Relaxed structures: Hf3Au on amorphous HfSiO4

The learned potential PET-MAD made the oxide and the electrode by melting and quenching. DFT then relaxed the atoms toward forces of 0.1 eV/Å.

A periodic stack of oxide and electrode (Au15Hf62O76Si19), relaxed in r2SCAN:
172
Lattice="10.5 0 0 0 10.5 0 0 0 27.2327" pbc="T T T"
O 7.481 6.78 0.253
O 1.072 0.578 0.397
O 7.033 2.279 0.502
Si 10.193 1.481 0.576
O 2.282 8.731 0.668
O 5.911 8.934 0.661
O 8.727 8.784 1.047
O 4.182 6.334 1.207
Hf 0.044 7.997 1.202
Si 7.265 8.099 1.186
Hf 6.036 0.675 1.253
O 0.6 6.113 1.353
O 3.972 0.685 1.725
O 6.156 4.715 1.802
O 9.649 1.551 2.066
O 9.126 4.428 2.146
Si 4.686 5.228 2.267
Hf 2.29 10.072 2.285
Hf 7.445 3.419 2.404
O 3.673 3.966 2.417
O 7.381 0.054 2.464
Si 10.249 5.48 2.587
O 0.367 9.478 2.605
O 6.979 7.632 2.705
O 5.857 2.067 2.778
O 9.468 6.931 2.933
Hf 3.965 2.205 3.196
Hf 9.151 0.006 3.413
O 3.158 8.806 3.451
O 4.803 5.934 3.697
O 2.22 1.001 3.759
Si 8.162 7.472 3.815
O 0.635 5.099 3.853
O 7.265 3.865 4.355
O 8.611 8.871 4.401
O 7.742 6.387 4.901
O 9.4 1.165 4.964
Si 2.994 8.455 5.049
O 4.065 1.859 5.147
Si 4.407 5.976 5.254
O 1.641 7.615 5.262
Si 2.752 0.943 5.386
Si 7.136 5.006 5.476
O 3.078 5.15 5.582
Hf 1.189 5.717 5.646
O 4.237 7.559 5.61
O 3.011 9.901 5.799
O 5.65 5.315 6.058
O 1.659 1.585 6.332
O 0.012 3.955 6.305
Hf 10.256 1.832 6.592
O 9.952 6.397 6.658
O 7.942 4.633 6.867
Si 9.577 4.876 7.324
O 9.398 2.774 8.234
Au 10.066 10.044 8.364
Hf 9.945 7.282 8.628
Au 1.794 5.907 8.934
Hf 7.518 4.928 9.11
Hf 4.478 5.887 9.263
Au 5.988 0.016 9.645
Hf 8.441 1.586 9.553
Hf 1.949 9.04 9.665
Hf 10.395 4.014 9.845
Hf 5.502 3.064 9.947
Hf 7.232 7.891 10.161
Au 1.419 1.35 10.26
Hf 2.924 3.728 10.911
Hf 9.681 9.398 11.042
Hf 4.553 8.469 11.126
Hf 3.968 0.896 11.347
Hf 2.184 6.547 11.552
Hf 9.52 6.524 11.585
Hf 8.094 3.725 11.694
Hf 5.589 5.669 11.883
Hf 7.162 0.564 12.146
Hf 10.042 1.59 12.211
Hf 1.985 9.569 12.655
Hf 0.518 4.196 12.918
Au 5.428 2.859 13.039
Hf 7.215 8.084 13.21
Au 3.175 4.724 13.66
Au 3.842 7.511 13.735
Au 9.832 9.148 13.819
Hf 4.893 10.338 13.992
Au 8.475 5.572 14.055
Hf 2.826 1.996 14.206
Hf 0.451 6.76 14.505
Hf 8.203 2.899 14.574
Hf 0.19 1.023 15.009
Hf 5.843 5.095 14.982
Hf 7.706 0.024 15.281
Hf 2.29 9.01 15.751
Hf 5.361 7.873 15.946
Hf 0.676 3.881 16.008
Au 8.291 7.686 16.016
Hf 3.008 6.015 16.196
Hf 5.892 2.454 16.333
Au 4.61 10.417 16.904
Hf 8.182 5.102 17.02
Hf 10.128 9.492 17.036
Au 3.497 3.365 17.053
Hf 9.159 1.879 17.306
Hf 1.965 1.151 17.361
Hf 0.598 6.79 17.502
Hf 5.352 5.614 18.03
Hf 6.99 9.125 18.046
Hf 3.449 7.923 18.343
Au 6.858 1.207 18.613
Au 10.396 4.177 18.612
O 7.318 6.035 18.878
Hf 2.545 5.057 19.136
Au 0.074 0.558 19.307
Hf 4.736 2.596 19.477
O 7.163 8.543 20.008
Si 7.439 6.921 20.243
O 8.947 6.815 20.87
Hf 6.696 10.457 21.084
O 4.87 0.892 21.196
O 0.646 8.441 21.247
O 5.638 3.51 21.265
O 2.503 5.249 21.284
Hf 4.741 5.383 21.31
O 6.389 6.397 21.322
Si 10.07 7.41 21.809
O 7.501 1.59 21.949
O 2.551 10.451 22.113
O 10.155 0.817 22.236
O 0.596 3.579 22.271
Si 3.809 0.884 22.443
Si 6.691 2.968 22.408
Si 1.379 4.973 22.391
O 8.012 3.892 22.642
O 7.079 9.206 22.627
O 0.349 6.246 22.693
Hf 0.826 9.807 22.702
O 3.232 2.346 22.854
Hf 9.445 2.514 22.889
O 9.507 8.338 23.081
O 4.547 5.498 23.27
O 4.64 0.214 23.7
Si 7.982 8.52 23.743
O 5.958 2.702 23.811
O 2.022 4.998 23.926
O 1.634 8.63 24.229
O 7.654 7.05 24.298
Hf 2.096 2.812 24.402
O 8.361 1.619 24.596
O 0.019 3.053 24.686
O 0.131 0.115 24.796
Hf 1.045 6.808 24.977
O 8.198 9.513 25.018
Hf 4.062 5.293 25.098
Si 4.229 0.349 25.248
O 2.685 0.987 25.228
Si 9.09 0.329 25.292
Hf 6.716 2.615 25.678
O 3.216 3.583 25.699
O 5.792 4.391 25.842
O 10.398 5.423 25.838
Hf 7.133 5.937 25.823
O 5.297 6.855 25.837
O 8.28 4.064 25.858
O 2.757 6.702 25.927
O 3.761 9.455 25.942
Si 9.905 3.908 25.97
Hf 1.637 9.748 26.065
O 5.386 1.028 26.16
O 0.313 8.149 26.38
O 9.117 0.677 26.861
O 10.4 2.997 27.21
Hf 4.169 7.798 27.199

A periodic stack of oxide and electrode (Au15Hf62O76Si19), relaxed in r2SCAN:
172
Lattice="10.5 0 0 0 10.5 0 0 0 26.2115" pbc="T T T"
Hf 9.616 4.296 0.096
O 1.081 3.981 0.323
O 3.466 5.099 0.369
O 1.528 7.241 0.398
O 2.169 10.135 0.427
O 4.8 0.351 0.545
O 8.482 0.563 0.534
O 3.294 2.46 0.774
Si 2.542 3.942 0.98
O 7.204 8.352 1.078
Hf 5.395 8.944 1.101
Hf 0.904 8.946 1.297
O 9.53 2.707 1.665
Hf 8.371 6.895 1.699
Si 9.278 1.121 1.814
O 9.33 5.034 2.093
O 0.136 0.306 2.167
Hf 4.684 1.642 2.163
O 6.748 5.851 2.257
O 4.352 7.929 2.439
O 5.691 3.3 2.523
O 2.463 4.132 2.605
O 5.998 0.081 2.733
O 9.736 7.919 2.915
O 2.128 9.207 3.091
O 8.376 1.184 3.19
Si 6.293 4.646 3.216
O 3.221 1.25 3.314
Hf 9.398 3.668 3.567
Si 3.375 8.296 3.623
Si 7.197 0.202 3.83
Hf 1.412 0.499 3.93
O 0.816 2.482 3.947
Si 1.709 3.878 3.992
O 7.594 4.2 4.103
O 7.884 9.259 4.114
O 5.13 5.212 4.239
O 0.487 4.915 4.287
O 2.621 7.084 4.43
Si 9.386 8.644 4.376
O 4.251 9.139 4.721
O 10.488 9.761 4.713
O 2.924 3.8 5.126
O 6.697 0.911 5.17
Si 4.283 4.735 5.493
O 9.157 7.559 5.633
O 2.517 0.42 5.7
O 9.531 3.569 5.917
Si 2.535 6.973 6.052
Si 3.583 9.733 6.063
Hf 9.732 5.565 6.263
O 5.025 3.658 6.442
O 3.748 5.951 6.409
O 1.158 6.375 6.648
Hf 3.654 2.052 6.671
O 2.78 8.464 6.691
O 4.632 0.116 6.941
Hf 6.908 0.485 7.107
Hf 8.466 8.162 7.679
Hf 9.527 2.797 7.781
Au 9.708 0.049 8.063
Hf 6.313 3.344 8.168
Au 6.285 6.277 8.329
Au 1.835 2.143 8.556
Hf 0.753 6.585 8.794
Au 3.755 7.514 9.125
Au 6.202 9.03 9.105
Hf 4.695 1.002 9.228
Hf 8.628 5.367 9.249
Hf 3.504 4.431 9.417
Hf 1.913 9.88 9.476
Hf 7.694 1.144 9.934
Au 9.915 8.498 10.162
Au 0.033 1.338 10.526
Hf 0.717 4.056 10.47
Au 5.605 3.099 10.951
Hf 5.626 5.899 11.004
Hf 2.405 6.831 11.32
Hf 4.268 9.332 11.408
Hf 2.874 1.576 11.598
Hf 7.36 8.439 11.57
Hf 9.956 6.267 11.858
Hf 8.335 3.497 11.958
Au 8.786 0.154 12.303
Hf 1.204 9.614 12.253
Hf 3.15 4.419 12.479
Hf 5.901 1.191 12.893
Hf 0.346 2.258 13.285
Hf 7.594 6.162 13.442
Hf 4.754 7.035 13.568
Hf 9.509 8.501 14.039
Au 3.795 10.134 14.024
Hf 5.766 4.04 14.08
Hf 1.893 7.581 14.242
Hf 0.684 4.938 14.468
Hf 3.028 2.444 14.617
Hf 6.604 9.225 14.684
Hf 8.493 1.053 14.775
Hf 1.123 10.331 15.168
Hf 8.476 3.97 15.381
Hf 3.379 5.448 15.807
Hf 5.674 1.556 16.138
Hf 6.36 6.452 16.159
Au 9.217 6.657 16.152
Hf 0.455 2.487 16.353
Hf 3.974 8.459 16.369
Hf 8.974 9.433 16.795
Au 3.11 0.67 16.902
Hf 1.157 7.95 17.134
Au 5.537 4.052 17.249
Au 8.175 1.815 17.391
Au 6.252 9.642 17.412
Hf 0.957 5.111 17.629
Hf 3.163 3.084 18.235
Hf 3.646 6.21 18.709
O 0.374 8.496 19.054
O 0.396 0.567 19.419
O 10.295 5.441 19.438
O 7.8 4.585 19.759
O 4.441 2.468 20.031
O 1.973 2.455 20.232
O 9.829 2.961 20.169
Hf 6.017 3.88 20.171
Hf 1.054 6.889 20.168
Si 0.177 9.658 20.209
Si 9.281 4.493 20.299
Si 0.445 1.848 20.421
O 3.019 7.277 20.483
O 4.825 5.414 20.569
O 9.153 9.521 20.692
Si 3.327 2.08 21.136
O 1.231 9.053 21.339
O 3.22 0.602 21.698
O 0.223 1.069 21.817
O 9.399 5.03 21.846
O 1.382 5.762 21.945
Hf 3.501 5.987 21.928
O 6.912 7.858 21.98
O 6.552 3.606 22.085
O 3.44 3.329 22.233
O 6.679 0.17 22.412
Hf 8.246 9.307 22.391
O 0.632 3.37 22.837
Si 0.231 4.907 22.793
O 4.291 7.844 22.764
Hf 2.68 9.4 22.757
Si 5.902 7.678 23.205
O 9.417 8.021 23.331
Hf 0.446 1.597 23.7
O 5.899 6.148 23.767
Si 6.031 0.021 23.858
O 9.171 0.211 23.915
Si 3.397 3.55 23.869
Hf 6.485 4.245 23.931
O 3.146 5.178 23.884
O 4.41 0.085 24.044
O 1.911 7.801 24.005
O 1.761 0.075 24.057
O 6.391 8.913 24.229
O 0.024 5.416 24.308
O 2.359 2.475 24.5
O 4.85 3.265 24.503
O 6.878 1.045 24.849
Hf 10.434 7.478 24.857
Si 8.491 1.004 25.174
O 9.611 2.247 25.157
O 7.866 4.089 25.263
Hf 3.061 6.709 25.475
Hf 3.203 0.838 25.564
O 4.446 7.968 25.877
O 9.194 6.357 26.188
O 10.032 8.921 26.163

A periodic stack of oxide and electrode (Au15Hf62O76Si19), relaxed in r2SCAN:
172
Lattice="10.5 0 0 0 10.5 0 0 0 26.5079" pbc="T T T"
O 2.594 5.661 0.607
Hf 0.746 2.156 0.68
Hf 9.805 6.559 0.74
Si 1.864 9.048 0.792
O 7.771 9.962 0.761
O 9.202 2.053 0.954
O 5.181 7.151 1.128
O 0.748 7.939 1.065
Si 4.883 8.744 1.32
O 2.451 2.826 1.522
O 1.262 10.467 1.465
O 3.273 8.772 1.599
O 8.455 7.434 1.808
O 7.5 3.734 1.943
Hf 3.86 6.024 1.951
O 10.315 5.279 2.184
O 4.716 4.069 2.34
Hf 7.881 9.156 2.551
O 5.76 9.288 2.558
Si 3.507 2.844 2.714
O 0.237 1.757 2.834
O 4.359 1.517 2.867
Si 6.301 4.152 2.924
Si 0.571 0.174 2.988
O 9.678 9.9 3.114
Hf 8.616 2.077 3.211
O 7.331 0.613 3.349
O 6.272 5.709 3.408
O 3.09 6.834 3.547
Si 10.236 5.499 3.771
O 6.688 3.131 4.102
O 2.877 3.501 4.068
O 1.617 10.33 4.148
Hf 5.447 0.527 4.229
O 8.72 5.54 4.307
O 0.514 6.846 4.268
O 0.42 4.241 4.53
Si 7.292 6.24 4.61
O 7.385 7.857 4.666
O 4.116 9.649 4.661
Si 2.067 6.9 4.771
O 9.166 2.002 5.02
Si 1.869 4.079 5.224
Si 2.655 9.79 5.275
O 4.747 1.965 5.467
O 2.362 5.577 5.661
O 2.074 8.267 5.697
O 6.776 5.454 5.956
Hf 6.287 3.318 6.161
O 2.681 0.223 6.594
O 1.878 3.161 6.559
Hf 7.527 8.797 6.595
Hf 8.797 1.816 6.957
Hf 3.626 2.183 7.143
Au 6.382 0.693 7.369
O 4.773 3.96 7.364
Hf 0.184 8.098 7.367
Hf 8.513 4.943 7.555
Hf 5.807 5.867 8.064
Au 5.4 8.737 8.414
Hf 0.585 3.103 8.471
Hf 2.637 9.969 8.627
Au 10.033 10.373 8.599
Au 0.437 5.861 8.908
Hf 8.223 7.634 9.11
Hf 5.971 3.224 9.278
Au 3.041 1.927 9.671
Hf 3.424 7.178 9.686
Au 8.706 2.213 9.875
Hf 5.644 0.509 10.169
Hf 0.773 8.289 10.389
Hf 8.808 4.91 10.512
Hf 2.043 4.49 10.807
Hf 0.825 0.934 10.998
Hf 5.562 5.289 11.16
Hf 8.482 10.43 11.388
Hf 5.928 8.18 11.471
Hf 3.18 9.749 11.717
Au 8.789 7.687 11.788
Hf 4.1 2.588 12.024
Hf 7.067 2.876 12.266
Hf 10.24 3.378 12.59
Hf 3.357 6.805 12.558
Hf 0.513 6.185 12.813
Hf 5.805 0.194 13.123
Hf 0.383 9.401 13.218
Hf 8.116 5.527 13.486
Hf 1.992 1.298 13.983
Hf 2.419 4.276 14.1
Hf 5.313 5.278 14.181
Hf 9.28 1.2 14.332
Hf 8.083 8.878 14.336
Hf 5.255 8.207 14.587
Au 4.833 2.45 14.667
Hf 7.38 3.326 15.433
Hf 10.185 4.538 15.441
Hf 2.457 6.953 15.398
Au 10.098 7.323 15.416
Au 3.238 9.812 15.5
Hf 6.378 0.42 16.109
Hf 0.466 9.955 16.185
Hf 7.459 6.242 16.377
Au 0.859 2.249 16.549
Au 4.54 4.549 16.726
Hf 3.486 1.84 16.892
Au 8.342 9.195 17.014
Hf 8.809 1.618 17.4
Hf 1.962 4.681 17.497
Au 8.946 4.491 17.969
Hf 6.408 3.54 18.398
Au 5.494 1.013 18.597
O 2.008 5.847 19.122
O 0.401 7.893 19.949
Si 1.066 6.458 20.241
O 6.086 9.495 20.287
O 6.604 4.309 20.396
O 7.687 7.093 20.46
O 8.82 9.471 20.463
Hf 8.44 5.239 20.585
O 3.361 10.426 20.586
O 0.047 5.248 20.739
Si 7.447 8.667 20.815
O 0.764 10.371 20.864
Si 10.319 9.062 20.951
Si 4.604 9.451 21.043
O 1.917 2.277 21.055
O 4.246 7.897 21.083
Si 2.093 0.676 21.31
O 5.301 2.013 21.559
O 1.885 6.476 21.695
O 3.597 4.643 21.839
Hf 1.672 4.095 21.882
Hf 5.435 3.897 21.986
O 8.862 3.853 22.248
O 7.966 1.34 22.43
O 10.317 8.389 22.43
O 7.214 8.789 22.428
Hf 3.867 6.743 22.645
O 4.817 10.01 22.58
O 5.7 5.816 22.884
O 2.215 0.568 23.007
Si 8.954 2.422 23.006
Hf 6.131 0.971 23.068
O 10.474 1.874 23.1
O 2.538 8.45 23.22
O 8.387 6.224 23.282
O 0.627 5.062 23.404
Hf 0.975 7.238 23.543
O 2.14 3.128 23.692
Hf 6.84 7.388 23.706
Si 1.386 1.693 23.892
O 5.873 3 23.858
O 4.869 7.933 24.115
O 2.724 6.141 24.243
Hf 9.374 4.984 24.333
Hf 3.715 9.57 24.387
O 8.654 2.964 24.568
O 4.447 1.094 24.67
O 6.969 0.142 24.757
Si 5.002 2.537 25.209
O 10.428 6.649 25.226
O 1.232 1.295 25.435
Hf 2.261 4.637 25.413
O 7.391 8.115 25.457
O 3.918 3.624 25.624
O 2.308 9.248 25.777
Si 6.929 9.592 25.951
O 0.532 3.841 26.112
O 8.498 5.101 26.212
O 6.107 2.468 26.386
O 5.278 9.489 26.413
Hf 7.927 3.174 26.498

A periodic stack of oxide and electrode (Au15Hf62O76Si19), relaxed in r2SCAN:
172
Lattice="10.5 0 0 0 10.5 0 0 0 26.0184" pbc="T T T"
O 4.898 5.293 0.226
Hf 2.947 5.048 0.253
Si 5.441 6.792 0.273
O 8.589 1.745 0.368
O 2.997 3.123 0.444
O 0.186 0.101 0.511
Si 10.186 1.656 0.503
O 8.852 6.24 0.499
O 5.958 2.214 0.715
Hf 4.157 1.389 1
O 2.947 10.026 0.951
O 9.281 8.526 1.145
Si 7.44 2.447 1.268
O 1.091 4.83 1.338
Hf 0.083 6.53 1.292
O 7.774 3.987 1.457
Si 10.315 9.598 1.733
O 6.115 7.073 1.762
O 0.149 2.291 1.947
O 1.108 8.508 1.948
O 5.285 0.253 2.333
Hf 7.707 5.777 2.271
Si 2.623 9.172 2.321
O 3.315 5.114 2.355
O 3.74 8.072 2.544
O 3.058 1.758 2.603
Hf 2.037 3.347 2.555
O 7.643 1.602 2.729
O 9.632 5.924 3.049
O 9.942 10.39 3.048
Si 6.298 0.859 3.409
Hf 5.338 7.967 3.724
O 2.333 9.962 3.701
O 6.813 4.797 3.779
Hf 9.781 1.719 3.94
O 7.461 7.366 3.875
Si 3.255 5.446 3.977
O 0.706 3.358 4.142
O 6.778 9.995 4.202
O 1.735 6.042 4.258
O 5.852 1.927 4.503
O 3.119 3.892 4.485
O 4.491 6.352 4.479
O 8.873 3.476 4.796
Hf 0.051 5.168 4.833
O 4.433 9.162 5.026
Si 7.558 4.381 5.098
Si 3.123 10.085 5.133
O 0.648 1.156 5.299
Si 8.328 7.465 5.255
O 9.849 8.009 5.353
O 8.806 0.33 5.484
O 3.446 1.126 5.6
O 8.435 5.81 5.717
Si 7.367 10.092 5.749
Hf 1.985 2.683 5.997
O 7.411 8.499 6.139
Hf 0.043 9.845 6.242
O 2.11 9.525 6.324
Hf 5.301 2.209 6.417
O 6.683 3.932 6.364
O 0.811 4.459 6.569
O 6.445 0.419 6.781
O 3.703 3.268 7.028
Hf 7.684 5.011 8.189
Hf 2.912 10.176 8.329
Au 1.108 1.699 8.52
Hf 0.404 4.634 8.596
Au 9.602 9.852 8.735
Hf 5.162 7.637 8.846
Hf 5.934 0.114 8.906
Hf 3.741 2.807 9.038
Au 6.428 2.97 9.213
Hf 9.094 2.043 9.72
Au 0.367 7.277 9.678
Hf 8.04 7.704 9.698
Au 2.576 5.322 10.242
Hf 5.894 5.456 10.668
Hf 2.985 8.224 10.666
Hf 1.334 2.923 11.036
Hf 0.787 10.329 10.956
Hf 8.883 4.753 11.055
Hf 3.745 0.597 11.188
Au 8.057 10.384 11.224
Hf 5.826 8.532 11.613
Hf 6.523 2.241 11.789
Au 3.941 3.447 12.217
Au 8.257 7.205 12.529
Hf 0.867 7.405 12.564
Hf 3.781 6.235 12.783
Hf 9.453 2.326 12.87
Hf 1.696 1.274 13.521
Hf 7.022 4.805 13.544
Hf 9.522 9.763 13.489
Hf 1.21 4.477 13.616
Hf 3.48 9.086 13.638
Au 4.602 1.164 14.03
Au 6.759 9.568 14.06
Hf 7.237 1.726 14.857
Hf 4.172 4.075 14.974
Hf 9.643 6.52 15.017
Hf 5.582 7.14 15.012
Au 1.119 9.241 15.161
Au 9.079 3.887 15.356
Hf 2.367 6.603 15.369
Hf 10.18 1.224 15.85
Au 8.904 8.939 16.124
Hf 1.213 3.936 16.431
Hf 2.629 1.279 16.551
Hf 6.933 5.327 16.785
Au 3.487 8.985 16.776
Hf 6.187 9.815 16.82
Au 5.413 2.025 16.929
Hf 8.07 2.799 17.688
Si 8.66 0.304 17.831
Hf 0.838 9.529 17.929
Hf 3.953 3.915 18.111
Hf 5.056 7.165 18.17
Hf 9.897 5.469 18.293
Hf 7.951 7.889 18.577
Hf 0.597 2.123 18.698
O 10.289 7.739 18.712
Hf 3.933 0.502 19.028
Hf 7.351 5.145 19.685
O 0.288 0.259 19.766
O 1.9 8.547 19.929
O 4.302 2.629 19.952
O 6.086 0.844 20.137
Si 0.659 7.511 20.09
O 0.692 5.901 20.189
O 1.217 3.078 20.531
O 7.901 9.002 20.467
O 2.797 0.576 20.9
Si 5.579 2.204 20.925
O 5.245 9.074 20.943
Si 6.651 9.962 20.883
O 6.752 3.322 21.103
Hf 1.101 10.052 21.319
O 10.416 8.242 21.363
Hf 0.132 4.51 21.628
Hf 2.834 2.564 21.657
O 3.499 4.437 21.785
O 8.585 5.386 21.938
Hf 8.498 7.47 21.919
O 4.176 6.935 22.152
O 4.817 1.88 22.322
Si 5.197 8.172 22.311
O 7.009 0.009 22.351
O 6.661 7.59 22.538
O 0.538 0.794 22.841
Si 4.194 5.441 22.808
O 9.52 3.126 22.874
Hf 7.359 3.915 22.945
O 0.766 5.967 22.928
O 1.522 3.189 23.092
O 5.657 4.919 23.24
Si 0.257 2.244 23.534
O 4.771 9.2 23.507
O 9.114 7.914 23.782
O 2.078 8.28 23.801
Hf 6.138 0.608 24.035
O 7.039 2.367 24.018
Si 1.709 6.693 23.991
O 3.117 5.692 24.101
Hf 3.411 9.247 25.008
O 4.282 0.608 25.07
O 0.278 2.261 25.148
O 6.587 7.052 25.22
O 7.183 9.906 25.176
Hf 8.149 8.199 25.409
O 1.347 6.543 25.584
O 4.166 7.748 25.937

A periodic stack of oxide and electrode (Au15Hf62O76Si19), relaxed in r2SCAN:
172
Lattice="10.5 0 0 0 10.5 0 0 0 26.6232" pbc="T T T"
Hf 3.569 6.149 0.042
O 1.442 5.921 0.195
O 5.443 4.969 0.508
O 4.524 7.924 0.542
O 10.184 7.871 0.503
O 10.205 1.923 0.581
O 1.63 10.044 0.69
Si 4.973 3.467 0.965
O 7.451 6.818 1.198
Hf 8.109 8.77 1.285
O 3.429 3.881 1.405
O 6.314 9.477 1.584
O 9.354 10.332 1.627
O 3.051 6.369 2.05
Hf 0.621 6.688 2.042
Si 4.986 8.632 2.005
O 5.66 2.527 2.059
Si 2.114 9.886 2.23
O 3.66 9.478 2.422
Si 2.888 4.85 2.623
O 9.518 5.603 2.6
Hf 9.884 1.515 2.671
O 1.304 4.741 2.798
O 1.14 8.689 2.848
O 8.177 2.364 2.905
O 1.814 0.782 3.029
O 6.656 4.596 3.005
Si 6.717 3.004 3.206
O 5.479 7.677 3.231
O 8.69 8.184 3.184
Hf 7.664 6.235 3.302
O 3.661 4.623 4.007
O 10.157 0.16 4.188
O 0.267 2.768 4.209
O 0.459 6.826 4.25
Hf 10.189 8.698 4.45
Hf 10.438 4.824 4.521
O 6.188 2.523 4.637
O 8.516 5.105 4.91
Hf 1.527 1.393 4.978
O 7.039 6.982 5.106
O 4.855 9.915 5.155
O 3.173 2.271 5.444
Si 3.279 5.325 5.438
O 3.679 6.872 5.428
Hf 5.322 7.949 5.379
O 1.696 5.175 5.781
Hf 5.02 2.646 6.145
O 0.69 8.656 6.33
O 2.551 10.334 6.393
O 4.235 4.524 6.495
O 0.344 0.832 6.628
Si 4.178 10.155 6.597
Hf 7.887 6.037 6.714
Hf 0.796 6.651 7.093
Si 1.139 9.977 7.31
O 4.786 0.968 7.363
O 4.581 8.782 7.355
Au 7.781 9.592 7.548
Au 9.739 4.255 7.793
Hf 9.303 1.521 7.887
Au 7.121 3.459 7.985
Hf 4.924 5.127 8.41
Au 9.231 7.511 8.831
Hf 5.872 7.995 8.828
Hf 6.187 1.157 9.024
Au 2.683 6.548 9.104
Au 0.605 10.041 9.586
Au 0.805 2.346 9.857
Hf 0.446 5.197 10.016
Hf 7.591 5.616 10.087
Hf 8.376 10.07 10.289
Au 5.643 3.38 10.618
Au 2.966 4.16 10.609
Hf 8.646 2.663 10.838
Hf 2.633 8.697 10.779
Hf 3.383 1.454 11.037
Au 5.244 9.615 10.954
Hf 4.82 6.225 11.286
Hf 10.095 7.905 11.525
Hf 7.153 7.787 12.199
Hf 0.845 0.204 12.424
Hf 6.319 1.229 12.392
Hf 9.44 5.241 12.534
Hf 1.096 3.244 12.589
Hf 1.81 6.28 12.561
Hf 6.89 4.259 13.024
Au 8.667 10.137 13.032
Hf 3.97 3.587 13.342
Hf 4.158 8.252 13.363
Hf 3.704 0.558 13.998
Hf 9.027 2.342 14.182
Hf 9.175 7.297 14.584
Hf 1.52 8.636 14.703
Hf 5.985 6.585 14.79
Hf 6.366 9.799 14.867
Hf 1.289 1.54 15.292
Hf 2.974 6.005 15.295
Hf 0.475 4.49 15.42
Hf 6.178 2.646 15.529
Hf 9.593 9.954 15.696
Au 3.627 3.442 16.227
Hf 8.163 4.948 16.206
Hf 4.236 8.3 16.473
Hf 7.424 7.997 16.998
Hf 4.284 0.718 17.073
Hf 0.001 7.206 17.136
Au 7.243 0.506 17.151
Hf 9.624 2.007 17.228
Hf 5.363 5.398 17.469
Hf 1.335 10.154 17.658
Au 2.641 6.595 18.033
Hf 1.911 2.519 18.211
Au 10.444 4.582 18.158
O 9.152 7.691 18.882
O 5.719 5.639 19.548
Hf 7.663 6.166 19.633
O 0.688 9.459 19.578
Si 10.014 8.452 20.057
O 3.413 3.917 20.335
O 1.711 2.053 20.376
O 8.46 4.603 20.425
Hf 0.107 0.844 20.65
Hf 3.906 5.761 20.586
O 9.061 9.603 20.816
O 7.414 7.586 21.044
O 10.398 7.341 21.142
Si 2.936 2.672 21.242
O 4.075 1.544 21.276
O 9.592 2.374 21.33
Si 9.423 3.971 21.545
O 6.54 10.057 21.524
O 0.333 4.768 21.564
O 2.349 6.462 21.59
Si 7.747 9.019 21.68
Si 0.809 6.274 21.982
Hf 5.646 1.106 22.282
O 0.857 0.085 22.351
O 6.716 2.711 22.363
O 4.852 5.58 22.433
O 2.54 3.16 22.727
O 8.726 4.272 23.008
O 8.262 9.04 23.221
Si 7.489 3.397 23.594
O 0.524 6.493 23.557
Si 1.216 10.344 23.898
Si 4.978 5.306 23.985
O 5.108 1.132 24.119
O 2.789 9.966 24.086
Si 2.437 3.446 24.311
O 6.395 4.439 24.341
O 8.183 2.375 24.631
O 6.039 9.041 24.61
O 3.571 4.639 24.672
Si 7.622 8.737 24.68
O 0.42 1.016 24.817
O 0.967 3.869 24.771
O 0.465 9.112 24.771
O 2.878 2.135 25.129
O 5.169 6.484 25.086
O 7.945 7.187 25.055
Hf 4.164 8.999 25.263
Hf 0.71 7.168 25.371
O 2.709 7.503 25.358
Si 4.308 1.459 25.48
Hf 9.847 3.011 25.561
O 8.37 9.576 25.899
O 5.097 2.624 26.242
O 8.771 4.578 26.159
Hf 7.19 5.741 26.156
O 4.203 0.119 26.347
Hf 10.383 10.332 26.45
